Relaxed structures from a DFT study of an As dangling bond (backed by one As, one Ga and one In) near the interface of Al2O3 on As-terminated In0.5Ga0.5As(001)

They can include metastable forms and reference structures, such as a clean host or a free molecule. Learned potentials proposed many of the starting structures, and made any amorphous part.

A reaction's end (Al58As56Ga24H5In24O81, charge +1), relaxed in r2SCAN:
248
Lattice="11.849 0 0 0 11.7451 0 -0.5169 -0.4714 31.2563" pbc="T T T"
As 7.825 2.005 0.226
As 4.105 4.732 0.187
As 0.579 6.588 0.238
As 8.411 7.847 0.184
As 9.819 9.926 0.187
As 10.661 4.825 0.325
As 1.135 0.75 0.372
H 5.192 5.782 0.362
As 3.839 9.473 0.973
In 6.335 8.931 1.35
In 0.052 2.848 1.588
In 5.711 2.987 1.595
Ga 2.446 5.817 1.663
In 11.6 8.751 1.697
Ga 8.773 11.634 1.717
Ga 9.12 5.972 1.838
Ga 2.708 11.604 1.933
As 3.893 7.581 2.724
As 7.394 4.512 2.987
As 4.205 1.44 3.124
As 10.095 1.524 3.05
As 1.468 4.273 3.275
As 1.278 10.192 3.307
As 7.404 10.287 3.277
As 10.212 7.39 3.456
Ga 8.694 2.951 4.544
In 5.861 5.927 4.556
Ga 2.721 8.779 4.648
In 5.733 -0.01 4.681
In 11.577 0.067 4.658
Ga 2.889 2.891 4.676
In 11.743 5.755 4.762
Ga 8.775 8.845 4.771
As 4.224 4.463 6.044
As 1.461 1.438 6.1
As 7.371 1.479 6.073
As 10.037 4.334 6.125
As 7.329 7.389 6.14
As 4.13 10.232 6.101
As 1.476 7.284 6.16
As 10.103 10.313 6.208
Ga 2.79 -0.043 7.593
Ga 8.708 0.023 7.611
In 11.691 2.887 7.59
In 5.795 2.951 7.571
Ga 2.834 5.839 7.601
Ga 8.691 5.842 7.584
In 5.722 8.821 7.644
In 11.713 8.782 7.622
As 4.177 1.451 9.025
As 1.442 4.38 9.036
As 10.062 7.312 9.048
As 10.095 1.435 9.07
As 7.352 4.4 9.086
As 4.167 7.283 9.076
As 1.453 10.248 9.092
As 7.354 10.292 9.07
Ga 2.799 2.903 10.506
Ga 8.741 2.913 10.516
In 11.642 5.806 10.523
Ga 2.794 8.725 10.542
Ga 8.71 8.802 10.544
In -0.171 -0.042 10.557
In 5.768 -0.003 10.569
In 5.724 5.827 10.591
As 1.415 1.478 11.976
As 7.385 1.497 12.01
As 4.141 4.319 12.048
As 10.098 4.303 12.029
As 1.382 7.264 11.986
As 7.335 7.316 12.001
As 4.21 10.16 11.966
As 10.097 10.241 12.034
Ga 2.809 -0.073 13.294
Ga 8.677 5.789 13.406
Ga 8.771 0.051 13.474
Ga 2.681 5.752 13.469
In -0.177 8.723 13.515
In -0.153 2.873 13.591
In 5.805 2.914 13.562
In 5.768 8.73 13.582
As 4.151 1.312 14.789
As 1.451 10.321 14.805
As 4.026 7.191 14.91
As 9.989 7.2 14.885
As 7.43 10.338 14.89
As 10.142 1.407 15.125
As 1.401 4.324 15.131
As 7.336 4.486 15.053
Ga 8.795 8.841 16.323
Ga 2.863 8.917 16.27
In 5.631 -0.149 16.371
Ga 2.79 2.592 16.403
Ga 8.711 2.981 16.464
In 11.532 5.83 16.507
In -0.078 -0.173 16.601
In 5.516 5.779 16.565
As 0.775 8.027 17.495
As 6.599 8.008 17.521
H 8.433 0.366 17.715
As 2.127 0.646 17.778
As 7.329 1.407 17.754
As 4.558 3.576 17.752
As 10.664 9.523 17.925
As 4.691 9.645 17.87
As 10 4.51 18.254
H 1.117 7.76 18.948
Al 2.993 3.941 19.453
O 9.563 -0.271 19.747
O 1.387 4.643 19.788
O 6.856 5.872 19.837
Al -0.181 3.719 19.892
Al 6.896 7.809 19.923
O -0.019 1.927 19.991
Al 8.615 5.678 19.979
Al 1.568 1.034 20.094
Al 7.449 1.721 20.189
O 6.911 9.572 20.226
O 4.466 0.315 20.335
O 8.764 7.452 20.39
Al 10.382 1.01 20.503
O 9.122 2.302 20.533
Al 8.297 10.636 20.531
O 3.799 5.132 20.595
Al 5.58 10.778 20.613
O 2.737 2.484 20.669
O 6.072 2.762 20.716
Al 4.48 1.924 20.786
O 7.084 0.14 20.929
Al 5.454 5.711 20.895
Al 2.104 5.806 21.086
O 5.425 7.476 21.112
O 1.15 -0.161 21.288
O 2.595 7.48 21.458
O 11.134 3.831 21.623
O 8.714 4.914 21.606
O 0.359 6.34 21.677
Al 9.834 8.204 21.651
O -0.315 8.852 21.849
O 9.116 9.829 21.88
Al 9.325 3.287 22.029
Al 4.11 8.269 22.045
O 4.697 9.988 22.022
O 10.495 0.679 22.281
O 6.219 5.084 22.426
Al 0.656 10.357 22.372
O 4.402 2.594 22.522
Al 6.163 3.282 22.473
O 1.99 4.735 22.548
Al 1.042 7.807 22.456
O 7.781 2.509 22.652
Al 2.704 3.159 22.744
Al 0.186 4.925 22.696
Al 7.903 5.847 22.93
O 9.257 7.116 22.971
O 1.916 9.349 23.079
Al 9.742 10.808 23.209
Al 11.41 1.792 23.331
O 1.227 2.392 23.296
Al 4.77 10.912 23.583
O 5.881 0.676 23.74
O 10.093 2.942 23.689
O 4.067 7.662 23.757
O 11.406 10.657 23.827
O 8.456 -0.045 23.993
Al 7.466 1.415 24.002
O 3.517 0.431 24.142
O 1.143 7.301 24.194
O 6.095 3.086 24.328
O 7.079 7.006 24.259
Al 4.622 1.863 24.43
O 8.291 4.8 24.398
O 11.437 5.107 24.388
O 6.103 9.931 24.373
O 9.048 9.383 24.542
O 3.21 3.214 24.629
Al 8.817 7.661 24.609
Al 2.545 8.516 24.621
Al 5.378 7.131 24.805
Al 9.935 4.232 24.918
O 3.752 9.895 24.892
Al 7.692 10.382 24.934
O 0 1.301 24.982
Al 6.647 4.568 25.114
Al 1.532 2.299 25.212
O 5.079 5.424 25.281
Al -0.115 -0.373 25.404
Al 0.712 6.091 25.438
Al 3.005 -0.387 25.708
O 7.913 1.594 25.788
Al 3.553 4.549 25.805
O 9.68 6.919 25.891
O 2.399 5.816 25.97
Al 5.307 9.784 26.008
O 1.347 10.631 25.991
O 4.948 1.813 26.249
O 2.449 1.204 26.307
O 0.983 3.542 26.288
O 5.323 8.029 26.356
O 2.228 8.335 26.406
O 10.387 0.008 26.528
O 9.842 3.393 26.461
Al 9.527 1.604 26.613
O 7.095 10.208 26.582
Al 6.554 2.233 26.729
O 6.786 4.005 26.756
O 4.351 10.95 26.982
O 0.26 6.604 27.153
Al 10.315 7.656 27.337
O 11.169 9.219 27.338
O 3.567 3.74 27.421
Al 1.156 9.455 27.43
Al 3.53 1.926 27.524
Al 2.193 6.868 27.528
Al 1.106 3.511 28.015
Al 10.693 10.811 28.046
Al 5.207 7.518 28.072
O 8.544 8.332 28.11
O 3.867 6.402 28.248
Al 7.757 9.911 28.205
Al 9.691 3.641 28.318
O 6.88 1.858 28.38
O 9.366 1.87 28.382
Al 6.739 4.748 28.352
O 6.608 6.506 28.441
O 0.547 11.044 28.487
O 11.358 4.057 28.645
O 1.898 2.018 28.669
O 1.756 5.143 28.672
O 9.058 11.049 28.661
Al 4.767 11.078 28.73
O 8.435 4.814 28.765
O 10.236 6.67 28.82
O 1.816 8.329 28.776
O 4.445 1.202 28.909
O 4.708 8.978 28.937
Al 3.627 4.754 28.955
Al -0.047 5.784 28.972
O 6.57 10.983 29.037
Al 8.417 6.762 29.057
Al 7.998 0.704 29.205
O 5.427 3.974 29.22
Al 1.658 0.365 29.456
O 3.056 10.868 29.454
Al 5.686 2.226 29.671
Al 3.092 9.089 29.734
H 9.728 1.134 30.711
H 10.222 0.563 30.767

A reaction's end (Al58As56Ga24H5In24O81, charge +1), relaxed in HSE06:
248
Lattice="11.849 0 0 0 11.7451 0 -0.5169 -0.4714 31.2563" pbc="T T T"
As 8.06 8.14 0.039
As 0.908 0.71 0.208
As 7.968 2.133 0.221
As 4.156 4.708 0.191
As 10.59 4.731 0.422
H 5.261 5.722 0.434
As 0.592 6.415 0.463
As 3.381 9.307 0.609
As 9.681 9.882 0.611
H 8.572 7.212 1.132
In -0.023 2.69 1.605
In 5.67 2.842 1.625
In 5.667 8.842 1.649
Ga 2.587 11.418 1.618
Ga 8.544 0.087 1.762
In 11.653 8.53 1.842
Ga 2.601 5.689 1.868
Ga 9.179 5.37 2.27
As 4.072 1.246 3.013
As 10.094 1.38 3.18
As 4.164 7.157 3.181
As 7.281 10.195 3.199
As 1.409 4.106 3.3
As 7.269 4.208 3.25
As 1.333 10.055 3.3
As 10.084 7.234 3.493
Ga 2.823 2.684 4.685
Ga 8.672 2.716 4.716
In 5.662 5.699 4.744
Ga 2.779 8.599 4.69
In 5.638 11.631 4.655
In 11.573 11.555 4.702
In 11.72 5.624 4.81
Ga 8.603 8.703 4.796
As 1.398 1.254 6.135
As 4.108 10.115 6.145
As 7.279 1.278 6.159
As 4.138 4.155 6.186
As 10.017 4.207 6.188
As 1.435 7.159 6.198
As 7.25 7.189 6.19
As 10.015 10.123 6.218
In 11.663 2.738 7.625
Ga 2.768 5.656 7.636
Ga 8.659 5.72 7.64
Ga 2.746 11.555 7.643
In 5.737 2.743 7.692
In 11.644 8.622 7.656
In 5.685 8.674 7.674
Ga 8.649 11.585 7.657
As 4.124 1.266 9.126
As 10.047 1.292 9.082
As 1.382 4.229 9.096
As 7.305 4.264 9.12
As 4.109 7.141 9.086
As 10.025 7.171 9.115
As 1.388 10.099 9.115
As 7.3 10.132 9.125
Ga 8.707 2.786 10.539
Ga 2.761 2.772 10.56
In 5.682 5.712 10.605
In 11.608 5.673 10.576
Ga 2.748 8.589 10.565
Ga 8.672 8.672 10.595
In 5.734 11.583 10.639
In 11.639 11.584 10.574
As 1.362 1.355 12.012
As 7.346 1.381 12.036
As 1.343 7.144 12.024
As 7.277 7.198 12.034
As 4.162 10.018 12.012
As 4.111 4.214 12.075
As 10.06 4.176 12.065
As 10.063 10.138 12.061
Ga 2.778 -0.179 13.322
Ga 8.641 5.684 13.42
Ga 8.747 -0.04 13.499
Ga 2.66 5.65 13.504
In -0.201 8.637 13.528
In -0.181 2.768 13.623
In 5.783 2.821 13.576
In 5.731 8.618 13.626
As 4.125 1.233 14.802
As 1.41 10.232 14.834
As 9.955 7.123 14.877
As 7.388 10.257 14.903
As 3.993 7.096 14.958
As 7.3 4.402 15.07
As 10.117 1.32 15.159
As 1.368 4.234 15.153
Ga 2.834 8.848 16.293
Ga 8.768 8.767 16.314
In 5.608 -0.21 16.381
Ga 2.765 2.512 16.422
Ga 8.693 2.92 16.476
In 11.515 5.783 16.486
In -0.094 -0.242 16.628
In 5.507 5.705 16.595
As 0.725 7.973 17.502
As 6.56 7.969 17.506
H 8.418 0.312 17.731
As 2.128 0.558 17.788
As 7.312 1.35 17.764
As 4.565 3.487 17.763
As 10.625 9.46 17.918
As 4.663 9.593 17.87
As 9.988 4.507 18.24
H 1.042 7.674 18.953
Al 3.016 3.973 19.439
O 9.612 -0.213 19.729
O 1.418 4.685 19.746
O 6.889 5.921 19.822
Al -0.153 3.765 19.856
Al 6.925 7.868 19.898
O 0.009 1.98 19.955
Al 8.642 5.734 19.961
Al 1.58 1.07 20.079
Al 7.478 1.76 20.185
O 6.95 9.643 20.169
O 4.538 0.384 20.3
O 8.782 7.508 20.388
Al 10.412 1.075 20.487
O 9.144 2.357 20.512
O 3.836 5.19 20.546
Al 8.342 10.695 20.499
Al 5.638 10.849 20.606
Al 4.521 1.997 20.736
O 2.757 2.522 20.665
O 6.119 2.821 20.698
O 7.137 0.186 20.947
Al 5.487 5.775 20.87
Al 2.147 5.866 21.034
O 5.467 7.54 21.084
O 1.142 -0.097 21.282
O 2.647 7.543 21.401
O 11.166 3.881 21.584
O 8.761 4.981 21.589
O 0.409 6.404 21.597
Al 9.849 8.274 21.645
O -0.298 8.905 21.838
O 9.146 9.902 21.862
Al 9.351 3.346 22.001
Al 4.154 8.348 21.996
O 4.741 10.067 21.997
O 10.512 0.767 22.267
Al 6.198 3.353 22.449
O 6.259 5.154 22.398
Al 1.093 7.869 22.382
Al 0.655 10.416 22.355
O 4.44 2.678 22.487
O 2.016 4.785 22.488
O 7.811 2.577 22.636
Al 0.218 4.998 22.619
Al 2.733 3.212 22.699
Al 7.943 5.917 22.9
O 9.279 7.194 22.97
O 1.938 9.417 23.02
Al 9.75 10.889 23.196
Al 11.437 1.875 23.308
O 1.26 2.459 23.288
Al 4.803 11.007 23.558
O 10.12 3.021 23.657
O 4.116 7.754 23.706
O 5.91 0.769 23.756
O 11.418 10.752 23.806
O 8.484 0.048 23.998
Al 7.491 1.508 24.003
O 3.553 0.547 24.102
O 1.253 7.317 24.084
O 7.1 7.055 24.242
O 6.137 3.183 24.306
O -0.374 5.186 24.308
O 6.133 10.017 24.34
Al 4.654 1.972 24.418
O 8.341 4.88 24.364
Al 2.596 8.595 24.538
O 9.051 9.458 24.51
O 3.24 3.32 24.598
Al 8.816 7.738 24.606
Al 5.401 7.213 24.772
O 3.775 10.003 24.833
Al 9.981 4.315 24.869
Al 7.712 10.47 24.917
O -0.002 1.429 24.985
Al 6.695 4.68 25.073
Al 1.552 2.421 25.186
O 5.12 5.508 25.252
Al 0.844 6.099 25.313
Al -0.107 -0.254 25.372
Al 3.036 -0.263 25.651
O 7.924 1.701 25.79
Al 3.616 4.631 25.788
O 2.501 5.924 25.936
O 9.607 7.002 25.935
O 1.375 10.773 25.922
Al 5.324 9.88 25.963
O 4.96 2.002 26.247
O 1.012 3.706 26.235
O 2.477 1.332 26.27
O 5.338 8.124 26.304
O 2.25 8.465 26.295
O 9.889 3.484 26.422
O 10.358 0.08 26.468
Al 9.55 1.696 26.576
O 7.106 10.307 26.557
Al 6.577 2.378 26.725
O 6.843 4.142 26.727
O 0.331 6.718 26.915
O 4.419 11.13 26.87
Al 10.626 7.591 27.201
O 11.18 9.283 27.237
Al 1.166 9.584 27.318
O 3.535 3.877 27.44
Al 2.191 7.02 27.444
Al 3.525 2.059 27.513
Al 1.129 3.67 27.971
Al 5.231 7.65 28.032
Al 10.659 10.856 27.963
O 3.862 6.555 28.241
Al 7.714 10.072 28.201
O 9.396 1.973 28.346
Al 9.713 3.744 28.253
Al 6.786 4.882 28.324
O 8.429 8.52 28.31
O 6.92 2.069 28.396
O 6.624 6.62 28.406
O 0.498 11.142 28.37
O 1.872 2.147 28.617
O 1.81 8.474 28.634
Al 4.776 11.251 28.626
O 11.366 4.14 28.673
O 8.499 4.96 28.732
O 1.715 5.303 28.698
O 9.073 11.159 28.678
O 10.368 6.807 28.795
O 4.736 9.18 28.789
O 4.478 1.369 28.884
Al 3.641 4.915 28.952
Al 8.483 6.909 29.005
O 6.575 11.211 28.986
Al 8.02 0.847 29.168
O 5.455 4.143 29.205
O 3.016 11.067 29.206
Al 1.579 0.475 29.341
Al -0.042 5.785 29.259
Al 3.089 9.3 29.57
Al 5.693 2.397 29.661
H 9.631 9.69 30.47

A reaction's end (Al58As56Ga24H5In24O81, charge +1), relaxed in HSE06:
248
Lattice="11.849 0 0 0 11.7451 0 -0.5169 -0.4714 31.2563" pbc="T T T"
As 7.942 2.074 0.219
As 4.121 4.728 0.182
As 0.542 6.57 0.204
As 8.386 7.903 0.172
As 9.831 9.957 0.168
As 0.922 0.754 0.264
As 10.624 4.814 0.266
H 5.211 5.768 0.384
As 3.758 9.541 0.913
In 6.297 9.116 1.205
In -0.004 2.858 1.543
In 5.695 2.932 1.57
Ga 2.426 5.848 1.627
In 11.559 8.714 1.665
Ga 8.819 11.682 1.695
Ga 9.088 5.941 1.794
Ga 2.537 11.626 1.833
As 3.865 7.663 2.573
H 6.535 7.341 2.926
As 4.133 1.392 3.045
As 7.41 4.385 2.991
H 7.286 7.291 2.996
As 10.133 1.514 3.076
As 1.443 4.277 3.223
As 7.393 10.344 3.21
As 1.218 10.167 3.271
As 10.175 7.355 3.427
In 5.687 -0.024 4.628
Ga 2.841 2.846 4.613
Ga 8.704 2.872 4.562
Ga 2.71 8.752 4.561
In 11.565 0.023 4.668
In 11.718 5.725 4.739
Ga 8.734 8.842 4.716
In 6.041 5.581 4.843
As 1.443 1.406 6.09
As 7.325 1.433 6.07
As 4.154 4.341 6.103
As 10.029 4.308 6.126
As 1.466 7.263 6.112
As 4.113 10.195 6.057
As 7.352 7.363 6.174
As 10.073 10.27 6.193
Ga 2.781 -0.085 7.573
Ga 8.674 -0.02 7.603
In 5.769 2.869 7.621
In 11.676 2.856 7.581
Ga 2.793 5.824 7.603
Ga 8.715 5.825 7.62
In 11.702 8.743 7.596
In 5.687 8.789 7.625
As 1.417 4.345 9.038
As 4.155 1.382 9.055
As 10.077 1.399 9.053
As 7.334 4.368 9.083
As 4.15 7.253 9.07
As 10.083 7.288 9.071
As 1.43 10.214 9.075
As 7.326 10.245 9.064
In 11.662 -0.071 10.543
Ga 2.784 2.872 10.512
Ga 8.727 2.879 10.513
In 11.641 5.771 10.543
Ga 2.774 8.699 10.54
Ga 8.697 8.772 10.547
In 5.76 -0.055 10.586
In 5.71 5.798 10.585
As 1.389 1.447 11.975
As 7.368 1.465 12.011
As 4.133 4.293 12.048
As 10.086 4.27 12.031
As 1.372 7.237 11.996
As 7.314 7.287 12.001
As 4.195 10.123 11.977
As 10.088 10.219 12.033
Ga 2.797 -0.095 13.297
Ga 8.66 5.761 13.405
Ga 8.761 0.028 13.48
Ga 2.677 5.727 13.48
In -0.189 8.703 13.514
In -0.167 2.846 13.594
In 5.794 2.888 13.561
In 5.755 8.699 13.589
As 4.14 1.296 14.795
As 1.436 10.298 14.807
As 4.021 7.168 14.925
As 9.978 7.18 14.878
As 7.407 10.316 14.891
As 10.134 1.387 15.133
As 1.381 4.302 15.133
As 7.319 4.462 15.057
Ga 8.781 8.821 16.314
Ga 2.852 8.903 16.274
In 5.621 -0.16 16.375
Ga 2.774 2.577 16.412
Ga 8.705 2.968 16.474
In 11.52 5.821 16.502
In -0.079 -0.187 16.598
In 5.509 5.758 16.575
As 0.746 8.022 17.484
As 6.58 7.998 17.52
H 8.432 0.351 17.719
As 2.129 0.615 17.78
As 7.325 1.389 17.761
As 4.559 3.553 17.757
As 10.65 9.516 17.905
As 4.687 9.63 17.863
As 10.004 4.506 18.259
H 1.08 7.746 18.935
Al 3.003 3.942 19.467
O 9.57 -0.254 19.752
O 1.4 4.644 19.798
O 6.864 5.887 19.849
Al -0.169 3.723 19.904
Al 6.899 7.82 19.924
O -0.011 1.934 19.992
Al 8.623 5.691 19.986
Al 1.567 1.028 20.097
Al 7.461 1.722 20.198
O 6.919 9.585 20.222
O 4.484 0.317 20.337
O 8.771 7.465 20.39
Al 10.389 1.022 20.512
O 9.13 2.313 20.54
Al 8.307 10.648 20.528
O 3.812 5.14 20.598
Al 5.597 10.788 20.631
O 2.75 2.481 20.676
O 6.084 2.76 20.722
Al 4.493 1.925 20.786
O 7.096 0.144 20.94
Al 5.463 5.724 20.903
Al 2.118 5.808 21.096
O 5.431 7.486 21.119
O 1.134 -0.161 21.288
O 2.605 7.486 21.461
O 11.149 3.834 21.633
O 8.73 4.922 21.608
O 0.38 6.335 21.687
Al 9.827 8.219 21.658
O -0.318 8.846 21.857
O 9.125 9.847 21.879
Al 9.337 3.295 22.036
Al 4.116 8.282 22.048
O 4.709 10 22.033
O 10.499 0.697 22.289
O 6.233 5.087 22.427
Al 0.642 10.358 22.373
O 4.416 2.6 22.522
Al 6.175 3.285 22.475
Al 1.05 7.809 22.454
O 2.011 4.738 22.554
O 7.792 2.517 22.658
Al 2.72 3.162 22.744
Al 0.208 4.923 22.708
Al 7.914 5.845 22.931
O 9.234 7.135 22.97
O 1.912 9.357 23.072
Al 9.735 10.822 23.217
Al 11.425 1.807 23.33
O 1.238 2.412 23.297
Al 4.777 10.927 23.595
O 10.107 2.954 23.695
O 5.893 0.69 23.759
O 4.071 7.683 23.759
O 11.397 10.666 23.83
O 8.459 -0.028 24.008
Al 7.475 1.436 24.017
O 3.533 0.448 24.149
O 1.154 7.31 24.189
O 6.111 3.102 24.332
O 7.072 6.985 24.282
Al 4.635 1.877 24.441
O 8.309 4.809 24.397
O -0.4 5.119 24.396
O 6.102 9.945 24.384
O 9.026 9.394 24.533
O 3.224 3.222 24.628
Al 8.801 7.673 24.608
Al 2.546 8.533 24.613
Al 5.368 7.142 24.813
Al 9.947 4.236 24.926
O 3.753 9.912 24.894
Al 7.686 10.403 24.941
O 0.027 1.309 24.971
Al 6.65 4.605 25.097
Al 1.552 2.308 25.211
O 5.068 5.435 25.273
Al -0.111 -0.355 25.402
Al 0.722 6.113 25.44
Al 3.013 -0.369 25.709
O 7.926 1.619 25.799
Al 3.548 4.558 25.806
O 9.679 6.958 25.888
O 2.406 5.834 25.971
Al 5.308 9.799 26.014
O 1.354 10.647 25.974
O 2.466 1.219 26.313
O 4.96 1.844 26.257
O 1.013 3.554 26.284
O 5.319 8.046 26.357
O 2.22 8.349 26.389
O 10.403 0.046 26.534
O 9.848 3.408 26.475
Al 9.531 1.631 26.638
O 7.094 10.226 26.588
Al 6.565 2.277 26.721
O 6.791 4.047 26.742
O 4.36 10.976 26.977
O 0.272 6.623 27.153
Al 10.283 7.704 27.336
O 11.162 9.249 27.325
O 3.573 3.761 27.426
Al 1.149 9.469 27.406
Al 3.543 1.948 27.53
Al 2.2 6.891 27.522
Al 1.131 3.539 28.01
Al 10.704 10.84 28.046
Al 5.207 7.547 28.075
O 8.551 8.371 28.11
Al 7.763 9.95 28.21
Al 9.703 3.667 28.346
Al 6.75 4.789 28.335
O 3.871 6.431 28.253
O 6.908 1.9 28.37
O 9.398 1.891 28.413
O 6.614 6.543 28.435
O 0.563 11.053 28.455
O -0.472 4.085 28.626
O 1.914 2.041 28.669
O 1.769 5.169 28.67
Al 4.777 11.121 28.721
O 9.069 11.084 28.662
O 8.44 4.848 28.753
O 10.233 6.7 28.802
O 1.82 8.362 28.751
O 4.478 1.24 28.914
Al -0.045 5.816 28.932
O 4.707 9.014 28.928
Al 3.637 4.78 28.952
O 6.577 11.019 29.041
Al 8.419 6.799 29.06
Al 8.017 0.742 29.203
O 5.448 4.012 29.212
Al 1.639 0.39 29.436
O 3.061 10.922 29.441
Al 5.722 2.272 29.66
Al 3.083 9.139 29.701
